Relaxed structures from a DFT study of the reaction N-H* + SiMe3(NMe2) → N-SiMe3* + HNMe2 (first ligand exchange) on β-Si3N4(10-10) with 4.5 NH2 and 4.5 NH per nm²

They can include metastable forms and reference structures, such as a clean host or a free molecule. Learned potentials proposed many of the starting structures, and made any amorphous part.

A slab (C5H45N55Si37), relaxed in r2SCAN+rVV10 with the first 48 atoms held:
142
Lattice="11.5584 0 0 -1.5723 11.451 0 0 0 27.5" pbc="T T F"
H 10.957 0.417 6
H 8.768 2.325 6
H 6.58 4.234 6
H 4.391 6.142 6
H 2.203 8.051 6
H 0.014 9.96 6
H 4.838 0.961 7.159
H 2.649 2.869 7.159
H 0.461 4.778 7.159
H 9.831 6.686 7.159
H 7.642 8.595 7.159
H 5.454 10.504 7.159
Si 10.872 0.317 7.477
Si 8.683 2.225 7.477
Si 6.495 4.134 7.477
Si 4.306 6.042 7.477
Si 2.118 7.951 7.477
Si -0.071 9.859 7.477
N 5.232 0.477 7.955
N 9.247 0.663 7.975
N 3.044 2.386 7.955
N 7.058 2.571 7.975
N 0.855 4.294 7.955
N 4.87 4.48 7.975
N 10.225 6.203 7.955
N 2.681 6.388 7.975
N 8.037 8.111 7.955
N 0.493 8.297 7.975
N 5.848 10.02 7.955
N 9.863 10.205 7.975
N 0.355 1.511 8.179
N 9.725 3.42 8.179
N 7.536 5.328 8.179
N 5.348 7.237 8.179
N 3.159 9.145 8.179
N 0.971 11.054 8.179
Si 1.998 1.187 8.629
Si -0.191 3.095 8.629
Si 9.18 5.003 8.629
Si 6.991 6.912 8.629
Si 4.803 8.82 8.629
Si 2.614 10.729 8.629
Si 6.138 1.516 8.997
Si 3.95 3.425 8.997
Si 1.761 5.333 8.997
Si -0.427 7.242 8.997
Si 8.943 9.15 8.997
Si 6.754 11.059 8.997
N 7.253 0.604 9.944
N 5.062 2.507 9.948
N 2.875 4.418 9.945
N 0.686 6.325 9.946
N 10.055 8.233 9.945
N 7.865 10.142 9.944
N 2.122 1.264 10.356
N -0.066 3.173 10.356
N 9.307 5.085 10.358
N 7.118 6.993 10.358
N 4.929 8.899 10.358
N 2.742 10.811 10.357
Si 3.237 0.341 11.308
Si 1.05 2.249 11.306
Si 10.422 4.159 11.308
Si 8.232 6.069 11.308
Si 6.043 7.975 11.309
Si 3.854 9.886 11.308
Si 7.368 0.722 11.672
Si 5.178 2.626 11.676
Si 2.99 4.54 11.672
Si 0.803 6.447 11.674
Si 10.172 8.357 11.671
Si 7.984 10.265 11.671
N 9.001 0.387 12.149
N 0.245 8.02 12.15
N 9.617 9.932 12.141
N 6.812 2.295 12.159
N 4.621 4.2 12.154
N 2.436 6.114 12.154
N 4.14 1.412 12.301
N 1.943 3.332 12.294
N -0.241 5.235 12.311
N 9.132 7.142 12.31
N 6.946 9.048 12.312
N 4.769 10.948 12.306
N 0.158 1.209 12.37
N 9.527 3.114 12.362
N 7.334 5.025 12.364
N 5.149 6.931 12.367
N 2.958 8.843 12.363
N 0.771 10.75 12.365
Si 10.086 1.542 12.843
Si 7.901 3.454 12.843
Si 5.706 5.357 12.841
Si 3.521 7.273 12.849
Si 1.329 9.177 12.843
Si -0.857 11.083 12.846
H 0.151 4.77 13.12
H 9.531 6.673 13.114
H 7.355 8.572 13.107
H 5.206 10.446 13.07
H 4.438 0.999 13.175
H 2.256 2.925 13.165
N 10.041 1.289 14.555
N 7.879 3.231 14.559
N 5.647 5.099 14.557
N 3.483 7.039 14.564
N 1.278 8.925 14.554
N -0.902 10.823 14.553
H 6.027 0.317 14.833
H 9.133 1.524 14.946
H 4.734 5.355 14.927
H 2.592 7.352 14.947
H 0.336 9.063 14.908
H 1.992 1.933 14.974
H 6.992 3.516 14.964
H 8.623 3.722 15.041
H 9.777 11.121 14.965
H 10.746 1.811 15.064
H 5.324 1.912 15.093
H 3.35 3.066 15.086
H 6.342 5.632 15.068
H 4.22 7.538 15.051
H 1.875 9.576 15.057
H -0.135 11.248 15.058
C 5.615 0.987 15.595
C 2.586 2.539 15.664
H 1.93 3.3 16.097
N 4.47 0.373 16.258
H 6.426 1.234 16.297
H 3.776 9.919 16.274
Si 3.353 1.485 17.005
C 3.302 10.624 16.97
H 0.052 11.144 17.292
H 2.44 10.125 17.415
H 4.961 3.242 17.702
H 4.035 10.824 17.768
C 2.044 0.496 17.903
H 1.219 1.153 18.191
C 4.22 2.623 18.216
H 3.512 3.298 18.703
H 2.434 0.047 18.819
H 4.737 2.064 18.999

A slab (C5H45N55Si37), relaxed in r2SCAN+rVV10 with the first 48 atoms held:
142
Lattice="11.5584 0 0 -1.5723 11.451 0 0 0 27.5" pbc="T T F"
H 10.957 0.417 6
H 8.768 2.325 6
H 6.58 4.234 6
H 4.391 6.142 6
H 2.203 8.051 6
H 0.014 9.96 6
H 4.838 0.961 7.159
H 2.649 2.869 7.159
H 0.461 4.778 7.159
H 9.831 6.686 7.159
H 7.642 8.595 7.159
H 5.454 10.504 7.159
Si 10.872 0.317 7.477
Si 8.683 2.225 7.477
Si 6.495 4.134 7.477
Si 4.306 6.042 7.477
Si 2.118 7.951 7.477
Si -0.071 9.859 7.477
N 5.232 0.477 7.955
N 9.247 0.663 7.975
N 3.044 2.386 7.955
N 7.058 2.571 7.975
N 0.855 4.294 7.955
N 4.87 4.48 7.975
N 10.225 6.203 7.955
N 2.681 6.388 7.975
N 8.037 8.111 7.955
N 0.493 8.297 7.975
N 5.848 10.02 7.955
N 9.863 10.205 7.975
N 0.355 1.511 8.179
N 9.725 3.42 8.179
N 7.536 5.328 8.179
N 5.348 7.237 8.179
N 3.159 9.145 8.179
N 0.971 11.054 8.179
Si 1.998 1.187 8.629
Si -0.191 3.095 8.629
Si 9.18 5.003 8.629
Si 6.991 6.912 8.629
Si 4.803 8.82 8.629
Si 2.614 10.729 8.629
Si 6.138 1.516 8.997
Si 3.95 3.425 8.997
Si 1.761 5.333 8.997
Si -0.427 7.242 8.997
Si 8.943 9.15 8.997
Si 6.754 11.059 8.997
N 7.251 0.6 9.945
N 5.062 2.509 9.944
N 2.874 4.417 9.945
N 0.687 6.328 9.944
N 10.057 8.236 9.944
N 7.867 10.142 9.945
N 2.127 1.268 10.359
N -0.065 3.174 10.357
N 9.302 5.079 10.358
N 7.115 6.989 10.359
N 4.926 8.897 10.36
N 2.743 10.81 10.359
Si 3.244 0.347 11.31
Si 1.055 2.256 11.309
Si 10.423 4.161 11.308
Si 8.235 6.07 11.311
Si 6.047 7.979 11.311
Si 3.858 9.887 11.312
Si 7.372 0.728 11.67
Si 5.184 2.638 11.669
Si 2.996 4.546 11.67
Si 0.809 6.453 11.669
Si 10.177 8.362 11.67
Si 7.989 10.27 11.671
N 9.005 0.395 12.147
N 6.819 2.306 12.14
N 4.632 4.215 12.141
N 2.444 6.123 12.145
N 9.623 9.938 12.15
N 0.251 8.026 12.153
N 4.147 1.422 12.307
N 1.961 3.328 12.305
N -0.225 5.234 12.291
N 9.14 7.147 12.294
N 6.944 9.062 12.298
N 4.757 10.967 12.308
N 0.16 1.215 12.367
N 9.534 3.127 12.382
N 7.348 5.035 12.388
N 5.159 6.942 12.383
N 2.966 8.85 12.381
N 0.78 10.755 12.371
Si 10.091 1.547 12.846
Si -0.848 11.095 12.848
Si 7.901 3.454 12.853
Si 5.713 5.363 12.853
Si 3.526 7.274 12.852
Si 1.333 9.181 12.853
H 4.535 0.961 13.12
H 2.335 2.874 13.129
H 0.103 4.813 13.149
H 9.476 6.725 13.149
H 5.136 10.513 13.129
H 7.252 8.66 13.174
N 10.038 1.282 14.557
N 7.835 3.174 14.56
N 5.647 5.085 14.56
N 3.476 7.009 14.563
N 1.286 8.91 14.56
N -0.89 10.851 14.554
H 8.846 8.82 14.788
H 9.12 1.503 14.933
H 6.922 3.41 14.938
H 4.733 5.32 14.938
H 9.925 5.436 14.901
H -0.277 6.564 14.871
H 2.574 7.281 14.946
H 7.756 7.431 14.919
H 0.377 9.059 14.991
H 9.789 11.153 14.963
H 10.723 1.826 15.072
H 8.537 3.668 15.098
H 6.345 5.589 15.095
H 4.198 7.504 15.075
H 1.977 9.43 15.088
H -0.125 11.276 15.063
C 10.583 6.042 15.531
C 8.342 8.156 15.495
H 7.642 8.749 16.088
H -0.401 5.351 16.153
Si 9.59 7.252 16.553
N -0.86 8.415 17.204
H 0.771 7.098 17.295
H 9.309 9.986 17.271
H 7.985 5.551 17.421
H -0.588 10.45 17.631
H 1.153 8.779 17.665
C 0.395 7.995 17.79
C 10.222 9.66 17.769
C 8.658 6.289 17.869
H 9.34 5.749 18.531
H 8.048 6.95 18.491
H 10.019 9.588 18.85
H 0.316 7.787 18.869

A slab (C5H45N55Si37), relaxed in r2SCAN+rVV10 with the first 48 atoms held:
142
Lattice="11.5584 0 0 -1.5723 11.451 0 0 0 27.5" pbc="T T F"
H 10.956 0.417 6
H 8.768 2.326 6
H 6.58 4.234 6
H 4.391 6.142 6
H 2.203 8.051 6
H 0.014 9.96 6
H 4.838 0.961 7.159
H 2.649 2.87 7.159
H 0.461 4.778 7.159
H 9.831 6.686 7.159
H 7.642 8.595 7.159
H 5.454 10.504 7.159
Si 10.872 0.317 7.477
Si 8.683 2.225 7.477
Si 6.495 4.134 7.477
Si 4.306 6.042 7.477
Si 2.118 7.951 7.477
Si -0.071 9.859 7.477
N 5.232 0.477 7.956
N 9.247 0.663 7.975
N 3.044 2.386 7.956
N 7.058 2.571 7.975
N 0.855 4.294 7.956
N 4.87 4.48 7.975
N 10.225 6.203 7.956
N 2.681 6.388 7.975
N 8.037 8.111 7.956
N 0.493 8.297 7.975
N 5.848 10.02 7.956
N 9.863 10.205 7.975
N 0.355 1.511 8.179
N 9.725 3.42 8.179
N 7.536 5.328 8.179
N 5.348 7.237 8.179
N 3.159 9.145 8.179
N 0.971 11.054 8.179
Si 1.998 1.186 8.629
Si -0.19 3.095 8.629
Si 9.18 5.004 8.629
Si 6.991 6.912 8.629
Si 4.802 8.82 8.629
Si 2.614 10.729 8.629
Si 6.138 1.516 8.997
Si 3.95 3.425 8.997
Si 1.761 5.333 8.997
Si -0.427 7.242 8.997
Si 8.943 9.15 8.997
Si 6.754 11.059 8.997
N 7.252 0.603 9.944
N 5.064 2.51 9.945
N 2.876 4.419 9.945
N 0.686 6.324 9.944
N 10.055 8.234 9.943
N 7.866 10.143 9.944
N 2.121 1.262 10.359
N -0.067 3.171 10.359
N 9.307 5.085 10.36
N 7.119 6.994 10.359
N 4.928 8.899 10.359
N 2.737 10.806 10.358
Si 3.24 0.343 11.312
Si 1.052 2.251 11.312
Si 10.425 4.162 11.311
Si 8.237 6.074 11.311
Si 6.049 7.983 11.311
Si 3.858 9.889 11.31
Si 7.375 0.728 11.669
Si 5.184 2.635 11.67
Si 2.996 4.547 11.67
Si 0.807 6.452 11.67
Si 10.176 8.366 11.668
Si 7.993 10.273 11.67
N 9.009 0.397 12.145
N 6.818 2.303 12.15
N 0.252 8.028 12.134
N 9.628 9.945 12.138
N 4.629 4.21 12.151
N 2.442 6.123 12.152
N 4.146 1.422 12.293
N 1.948 3.341 12.292
N -0.236 5.242 12.309
N 9.139 7.15 12.309
N 6.956 9.056 12.306
N 4.77 10.96 12.295
N 0.167 1.217 12.39
N 9.533 3.123 12.378
N 7.343 5.032 12.374
N 5.156 6.942 12.374
N 2.967 8.856 12.382
N 0.785 10.76 12.392
Si 7.903 3.457 12.847
Si 5.713 5.367 12.845
Si 1.331 9.176 12.847
Si 10.092 1.547 12.851
Si 3.526 7.279 12.853
Si -0.848 11.089 12.87
H 0.148 4.782 13.125
H 9.534 6.684 13.116
H 7.339 8.597 13.123
H 5.12 10.527 13.139
H 4.46 1.013 13.162
H 2.243 2.954 13.178
N 1.241 8.874 14.549
N 10.035 1.286 14.561
N 7.843 3.208 14.562
N 5.656 5.114 14.561
N 3.484 7.035 14.567
N -0.906 10.815 14.569
H 2.446 1.804 14.784
H 3.438 11.087 14.797
H 9.124 1.514 14.949
H 3.776 2.974 14.879
H 6.944 3.501 14.938
H 4.747 5.381 14.935
H 2.58 7.316 14.943
H 0.287 8.988 14.879
H 6.031 1.053 15.04
H 9.779 11.112 14.99
H 10.739 1.801 15.078
H 8.57 3.7 15.07
H 6.36 5.642 15.066
H 4.199 7.559 15.06
H 1.81 9.497 15.113
H -0.119 11.134 15.124
C 3.094 2.357 15.471
C 5.409 0.314 15.556
H 2.472 3.033 16.063
H 4.506 11.189 16.2
Si 4.065 1.169 16.534
N 1.373 11.396 17.082
H 1.293 1.243 17.171
H 2.819 9.88 17.264
H 5.535 2.885 17.542
H 1.166 9.377 17.627
H -0.629 11.016 17.595
C 1.689 0.364 17.682
C 1.884 10.199 17.727
C 4.861 2.12 17.938
H 5.448 1.468 18.59
H 4.115 2.628 18.554
H 1.789 0.607 18.752
H 2.072 10.344 18.803

A slab (H30N54Si36), relaxed in r2SCAN+rVV10 with the first 48 atoms held:
120
Lattice="11.5584 0 0 -1.5723 11.451 0 0 0 27.5" pbc="T T F"
H 10.956 0.417 6
H 8.768 2.326 6
H 6.58 4.234 6
H 4.391 6.142 6
H 2.203 8.051 6
H 0.014 9.96 6
H 4.838 0.961 7.159
H 2.649 2.87 7.159
H 0.461 4.778 7.159
H 9.831 6.686 7.159
H 7.642 8.595 7.159
H 5.454 10.504 7.159
Si 10.872 0.317 7.477
Si 8.683 2.225 7.477
Si 6.495 4.134 7.477
Si 4.306 6.042 7.477
Si 2.118 7.951 7.477
Si -0.071 9.859 7.477
N 5.232 0.477 7.956
N 9.247 0.663 7.975
N 3.044 2.386 7.956
N 7.058 2.571 7.975
N 0.855 4.294 7.956
N 4.87 4.48 7.975
N 10.225 6.203 7.956
N 2.681 6.388 7.975
N 8.037 8.111 7.956
N 0.493 8.297 7.975
N 5.848 10.02 7.956
N 9.863 10.205 7.975
N 0.355 1.511 8.179
N 9.725 3.42 8.179
N 7.536 5.328 8.179
N 5.348 7.237 8.179
N 3.159 9.145 8.179
N 0.971 11.054 8.179
Si 1.998 1.186 8.629
Si -0.19 3.095 8.629
Si 9.18 5.004 8.629
Si 6.991 6.912 8.629
Si 4.802 8.82 8.629
Si 2.614 10.729 8.629
Si 6.138 1.516 8.997
Si 3.95 3.425 8.997
Si 1.761 5.333 8.997
Si -0.427 7.242 8.997
Si 8.943 9.15 8.997
Si 6.754 11.059 8.997
N 7.248 0.598 9.947
N 5.062 2.506 9.944
N 2.874 4.42 9.947
N 0.69 6.326 9.946
N 10.054 8.235 9.944
N 7.869 10.142 9.948
N 2.127 1.269 10.357
N -0.061 3.183 10.355
N 9.305 5.087 10.359
N 7.117 6.993 10.358
N 4.927 8.897 10.358
N 2.741 10.813 10.354
Si 3.235 0.336 11.307
Si 1.047 2.251 11.303
Si 10.419 4.16 11.306
Si 8.23 6.071 11.31
Si 6.045 7.976 11.311
Si 3.853 9.886 11.304
Si 7.365 0.716 11.675
Si 5.175 2.617 11.668
Si 2.984 4.542 11.673
Si 0.808 6.439 11.675
Si 10.162 8.36 11.671
Si 7.992 10.266 11.679
N 8.995 0.386 12.148
N 4.614 4.189 12.139
N 0.232 8.005 12.136
N 6.807 2.293 12.153
N 2.444 6.117 12.18
N 9.626 9.934 12.17
N 0.141 1.206 12.336
N 4.131 1.413 12.308
N 1.945 3.325 12.31
N -0.232 5.224 12.317
N 9.135 7.136 12.311
N 2.942 8.846 12.345
N 6.949 9.05 12.299
N 4.748 10.958 12.304
N 9.519 3.114 12.352
N 7.33 5.027 12.368
N 5.151 6.924 12.366
N 0.77 10.735 12.354
Si 10.083 1.541 12.834
Si 7.896 3.45 12.84
Si 5.693 5.346 12.814
Si 1.313 9.161 12.807
Si 3.532 7.304 12.874
Si -0.845 11.115 12.869
H 4.497 0.959 13.135
H 2.339 2.843 13.11
H 0.198 4.722 13.085
H 9.556 6.649 13.093
H 7.251 8.647 13.176
H 5.074 10.53 13.161
N 10.059 1.277 14.537
N 5.581 5.018 14.512
N 1.216 8.833 14.498
N 7.886 3.198 14.553
N 3.616 7.313 14.587
N -0.776 11.114 14.581
H 4.712 4.675 14.889
H 0.365 8.469 14.894
H 9.164 1.51 14.953
H 10.8 1.741 15.048
H 6.998 3.455 14.966
H 8.625 3.687 15.043
H 4.278 6.682 15.005
H -0.127 10.472 15.003
H 2.748 7.361 15.095
H 9.907 11.181 15.077
H 6.112 5.539 15.194
H 1.795 9.304 15.174

A slab (C3H38N54Si37), relaxed in r2SCAN+rVV10 with the first 48 atoms held:
132
Lattice="11.5584 0 0 -1.5723 11.451 0 0 0 27.5" pbc="T T F"
H 10.957 0.417 6
H 8.768 2.325 6
H 6.58 4.234 6
H 4.391 6.142 6
H 2.203 8.051 6
H 0.014 9.96 6
H 4.838 0.961 7.159
H 2.649 2.869 7.159
H 0.461 4.778 7.159
H 9.831 6.686 7.159
H 7.642 8.595 7.159
H 5.454 10.504 7.159
Si 10.872 0.317 7.477
Si 8.683 2.225 7.477
Si 6.495 4.134 7.477
Si 4.306 6.042 7.477
Si 2.118 7.951 7.477
Si -0.071 9.859 7.477
N 5.232 0.477 7.955
N 9.247 0.663 7.975
N 3.044 2.386 7.955
N 7.058 2.571 7.975
N 0.855 4.294 7.955
N 4.87 4.48 7.975
N 10.225 6.203 7.955
N 2.681 6.388 7.975
N 8.037 8.111 7.955
N 0.493 8.297 7.975
N 5.848 10.02 7.955
N 9.863 10.205 7.975
N 0.355 1.511 8.179
N 9.725 3.42 8.179
N 7.536 5.328 8.179
N 5.348 7.237 8.179
N 3.159 9.145 8.179
N 0.971 11.054 8.179
Si 1.998 1.187 8.629
Si -0.191 3.095 8.629
Si 9.18 5.003 8.629
Si 6.991 6.912 8.629
Si 4.803 8.82 8.629
Si 2.614 10.729 8.629
Si 6.138 1.516 8.997
Si 3.95 3.425 8.997
Si 1.761 5.333 8.997
Si -0.427 7.242 8.997
Si 8.943 9.15 8.997
Si 6.754 11.059 8.997
N 7.253 0.604 9.939
N 5.062 2.508 9.944
N 2.872 4.413 9.94
N 0.683 6.33 9.945
N 10.061 8.234 9.946
N 7.861 10.138 9.94
N 2.125 1.266 10.36
N -0.061 3.176 10.36
N 9.308 5.086 10.359
N 7.117 6.993 10.361
N 4.924 8.892 10.361
N 2.737 10.803 10.362
Si 3.24 0.343 11.313
Si 1.053 2.252 11.312
Si 10.425 4.164 11.311
Si 8.238 6.074 11.312
Si 6.045 7.978 11.315
Si 3.857 9.884 11.313
Si 7.375 0.731 11.662
Si 5.185 2.635 11.669
Si 2.994 4.54 11.663
Si 0.806 6.462 11.67
Si 10.187 8.363 11.674
Si 7.985 10.268 11.663
N 9.008 0.395 12.136
N 6.818 2.304 12.142
N 4.628 4.211 12.141
N 2.44 6.119 12.111
N 9.62 9.938 12.115
N 0.265 8.036 12.185
N 4.146 1.42 12.307
N 1.957 3.329 12.309
N -0.229 5.241 12.307
N 9.147 7.147 12.308
N 6.949 9.055 12.308
N 4.769 10.964 12.291
N 0.163 1.213 12.379
N 9.533 3.123 12.372
N 7.344 5.033 12.376
N 5.156 6.941 12.389
N 2.976 8.848 12.398
N 0.776 10.761 12.384
Si 10.089 1.546 12.849
Si 7.902 3.456 12.847
Si 3.515 7.255 12.836
Si -0.863 11.08 12.838
Si 5.712 5.36 12.851
Si 1.355 9.203 12.896
H 4.526 0.963 13.126
H 2.35 2.865 13.119
H 0.168 4.772 13.112
H 9.531 6.683 13.121
H 7.333 8.6 13.127
H 5.163 10.506 13.102
N 3.395 6.887 14.524
N -0.987 10.759 14.53
N 10.026 1.28 14.555
N 7.849 3.188 14.555
N 5.661 5.082 14.557
N 1.32 9.071 14.619
H 9.122 1.54 14.942
H 6.939 3.429 14.938
H 4.74 5.283 14.936
H 2.455 7.026 14.878
H 0.335 9.124 14.891
H 4.562 9.39 14.886
H 9.633 10.963 14.863
H 4.087 11.083 14.881
H 10.749 1.755 15.082
H 8.555 3.699 15.074
H 6.347 5.605 15.088
H 4.027 7.391 15.132
H -0.34 11.28 15.106
C 4.037 10.156 15.456
H 3.094 0.692 15.725
Si 2.265 9.759 15.907
H 4.593 10.326 16.383
C 1.579 11.399 16.526
H 0.594 11.308 16.99
H 2.704 7.633 17.176
H 3.827 0.352 17.285
C 2.208 8.587 17.368
H 1.17 8.364 17.633
H 2.68 9.036 18.245

A slab (C3H38N54Si37), relaxed in r2SCAN+rVV10 with the first 48 atoms held:
132
Lattice="11.5584 0 0 -1.5723 11.451 0 0 0 27.5" pbc="T T F"
H 10.957 0.417 6
H 8.768 2.325 6
H 6.58 4.234 6
H 4.391 6.142 6
H 2.203 8.051 6
H 0.014 9.96 6
H 4.838 0.961 7.159
H 2.649 2.869 7.159
H 0.461 4.778 7.159
H 9.831 6.686 7.159
H 7.642 8.595 7.159
H 5.454 10.504 7.159
Si 10.872 0.317 7.477
Si 8.683 2.225 7.477
Si 6.495 4.134 7.477
Si 4.306 6.042 7.477
Si 2.118 7.951 7.477
Si -0.071 9.859 7.477
N 5.232 0.477 7.955
N 9.247 0.663 7.975
N 3.044 2.386 7.955
N 7.058 2.571 7.975
N 0.855 4.294 7.955
N 4.87 4.48 7.975
N 10.225 6.203 7.955
N 2.681 6.388 7.975
N 8.037 8.111 7.955
N 0.493 8.297 7.975
N 5.848 10.02 7.955
N 9.863 10.205 7.975
N 0.355 1.511 8.179
N 9.725 3.42 8.179
N 7.536 5.328 8.179
N 5.348 7.237 8.179
N 3.159 9.145 8.179
N 0.971 11.054 8.179
Si 1.998 1.187 8.629
Si -0.191 3.095 8.629
Si 9.18 5.003 8.629
Si 6.991 6.912 8.629
Si 4.803 8.82 8.629
Si 2.614 10.729 8.629
Si 6.138 1.516 8.997
Si 3.95 3.425 8.997
Si 1.761 5.333 8.997
Si -0.427 7.242 8.997
Si 8.943 9.15 8.997
Si 6.754 11.059 8.997
N 7.247 0.596 9.946
N 5.059 2.505 9.946
N 0.691 6.33 9.945
N 2.872 4.417 9.95
N 10.058 8.238 9.95
N 7.871 10.143 9.953
N -0.063 3.18 10.349
N 2.125 1.261 10.356
N 9.304 5.088 10.353
N 7.118 6.995 10.355
N 4.921 8.898 10.359
N 2.737 10.806 10.355
Si 3.231 0.327 11.31
Si 1.042 2.245 11.297
Si 10.408 4.148 11.294
Si 8.224 6.063 11.303
Si 6.041 7.975 11.304
Si 3.84 9.877 11.31
Si 7.355 0.709 11.675
Si 5.168 2.617 11.675
Si 2.983 4.527 11.681
Si 0.795 6.426 11.673
Si 10.16 8.354 11.68
Si 7.989 10.26 11.687
N 8.983 0.375 12.158
N 6.798 2.283 12.154
N 4.613 4.191 12.156
N 2.425 6.1 12.18
N 0.223 7.983 12.171
N 9.622 9.925 12.196
N 0.122 1.2 12.31
N 4.125 1.406 12.303
N 9.505 3.105 12.335
N 1.936 3.316 12.309
N 7.325 5.014 12.348
N -0.239 5.204 12.301
N 5.139 6.921 12.343
N 9.126 7.127 12.31
N 6.947 9.038 12.31
N 4.745 10.944 12.307
N 2.929 8.834 12.361
N 0.765 10.721 12.356
Si 10.071 1.539 12.825
Si 7.886 3.443 12.834
Si 5.701 5.351 12.831
Si 3.52 7.273 12.838
Si 1.294 9.151 12.844
Si -0.846 11.129 12.869
H 0.225 4.677 13.032
H 2.293 2.858 13.139
H 9.54 6.637 13.094
H 7.324 8.575 13.128
H 5.123 10.494 13.132
H 4.446 0.993 13.168
N 10.05 1.312 14.535
N 7.859 3.204 14.545
N 5.666 5.101 14.542
N 3.575 7.101 14.563
N 1.163 8.923 14.565
N -0.741 11.228 14.573
H -0.387 5.774 14.706
H 9.528 8.455 14.674
H 9.145 1.538 14.935
H 6.959 3.455 14.944
H 4.761 5.316 14.948
H 10.765 1.834 15.03
H 8.583 3.705 15.046
H 2.759 7.467 15.032
H 4.399 7.528 14.969
H -0.157 10.527 14.998
H 6.372 5.619 15.053
H 1.331 5.771 15.114
H 1.814 9.515 15.072
H 9.939 11.343 15.059
C 0.348 6.117 15.436
Si 0.209 7.966 15.685
C 9.932 8.344 15.683
H 9.408 7.513 16.166
H 9.69 9.255 16.232
H 0.116 5.631 16.389
C 0.92 8.41 17.36
H 1.967 8.106 17.45
H 0.868 9.486 17.547
H 0.367 7.912 18.16

A slab (C3H38N54Si37), relaxed in r2SCAN+rVV10 with the first 48 atoms held:
132
Lattice="11.5584 0 0 -1.5723 11.451 0 0 0 27.5" pbc="T T F"
H 10.957 0.417 6
H 8.768 2.325 6
H 6.58 4.234 6
H 4.391 6.142 6
H 2.203 8.051 6
H 0.014 9.96 6
H 4.838 0.961 7.159
H 2.649 2.869 7.159
H 0.461 4.778 7.159
H 9.831 6.686 7.159
H 7.642 8.595 7.159
H 5.454 10.504 7.159
Si 10.872 0.317 7.477
Si 8.683 2.225 7.477
Si 6.495 4.134 7.477
Si 4.306 6.042 7.477
Si 2.118 7.951 7.477
Si -0.071 9.859 7.477
N 5.232 0.477 7.955
N 9.247 0.663 7.975
N 3.044 2.386 7.955
N 7.058 2.571 7.975
N 0.855 4.294 7.955
N 4.87 4.48 7.975
N 10.225 6.203 7.955
N 2.681 6.388 7.975
N 8.037 8.111 7.955
N 0.493 8.297 7.975
N 5.848 10.02 7.955
N 9.863 10.205 7.975
N 0.355 1.511 8.179
N 9.725 3.42 8.179
N 7.536 5.328 8.179
N 5.348 7.237 8.179
N 3.159 9.145 8.179
N 0.971 11.054 8.179
Si 1.998 1.187 8.629
Si -0.191 3.095 8.629
Si 9.18 5.003 8.629
Si 6.991 6.912 8.629
Si 4.803 8.82 8.629
Si 2.614 10.729 8.629
Si 6.138 1.516 8.997
Si 3.95 3.425 8.997
Si 1.761 5.333 8.997
Si -0.427 7.242 8.997
Si 8.943 9.15 8.997
Si 6.754 11.059 8.997
N 7.246 0.596 9.948
N 5.06 2.505 9.945
N 0.694 6.332 9.948
N 2.872 4.42 9.95
N 10.056 8.237 9.95
N 7.87 10.141 9.953
N -0.063 3.182 10.348
N 2.128 1.266 10.355
N 9.301 5.086 10.355
N 7.116 6.992 10.355
N 4.923 8.895 10.357
N 2.741 10.812 10.351
Si 3.229 0.325 11.305
Si 1.042 2.246 11.294
Si 10.409 4.15 11.295
Si 8.222 6.063 11.305
Si 6.04 7.97 11.305
Si 3.84 9.876 11.303
Si 7.353 0.704 11.679
Si 5.165 2.606 11.672
Si 2.977 4.532 11.68
Si 0.8 6.427 11.68
Si 10.155 8.351 11.682
Si 7.986 10.257 11.688
N 4.604 4.177 12.148
N 8.98 0.372 12.16
N 6.794 2.28 12.161
N 2.434 6.104 12.2
N 0.216 7.981 12.173
N 9.618 9.923 12.199
N 0.121 1.197 12.302
N 4.12 1.401 12.309
N 9.504 3.103 12.333
N 1.935 3.314 12.311
N -0.234 5.2 12.304
N 5.141 6.91 12.344
N 9.125 7.124 12.309
N 2.917 8.83 12.329
N 6.94 9.039 12.301
N 0.759 10.716 12.338
N 4.735 10.944 12.31
N 7.32 5.016 12.357
Si 10.072 1.536 12.822
Si 7.887 3.441 12.835
Si 5.687 5.338 12.809
Si 1.294 9.15 12.829
Si 3.529 7.302 12.86
Si -0.847 11.126 12.863
H 0.235 4.666 13.027
H 4.485 0.951 13.139
H 2.321 2.832 13.115
H 9.524 6.647 13.108
H 7.235 8.636 13.181
H 5.084 10.502 13.151
N 10.067 1.295 14.529
N 7.888 3.2 14.548
N 5.592 5.03 14.511
N 1.203 8.924 14.548
N 3.675 7.356 14.57
N -0.717 11.22 14.565
H -0.327 5.765 14.726
H 9.583 8.462 14.684
H 9.169 1.512 14.946
H 4.72 4.72 14.911
H 10.794 1.795 15.026
H 7.002 3.453 14.968
H 8.632 3.684 15.035
H 4.373 6.758 14.978
H 1.953 9.418 15.023
H -0.086 10.545 14.97
H 1.395 5.776 15.092
H 9.975 11.296 15.075
H 6.153 5.543 15.175
H 2.861 7.436 15.152
C 0.417 6.115 15.443
Si 0.272 7.969 15.68
C 9.993 8.334 15.689
H 9.474 7.494 16.16
H 9.751 9.235 16.254
H 0.21 5.626 16.4
C 0.994 8.42 17.349
H 2.051 8.149 17.425
H 0.915 9.494 17.537
H 0.466 7.905 18.154
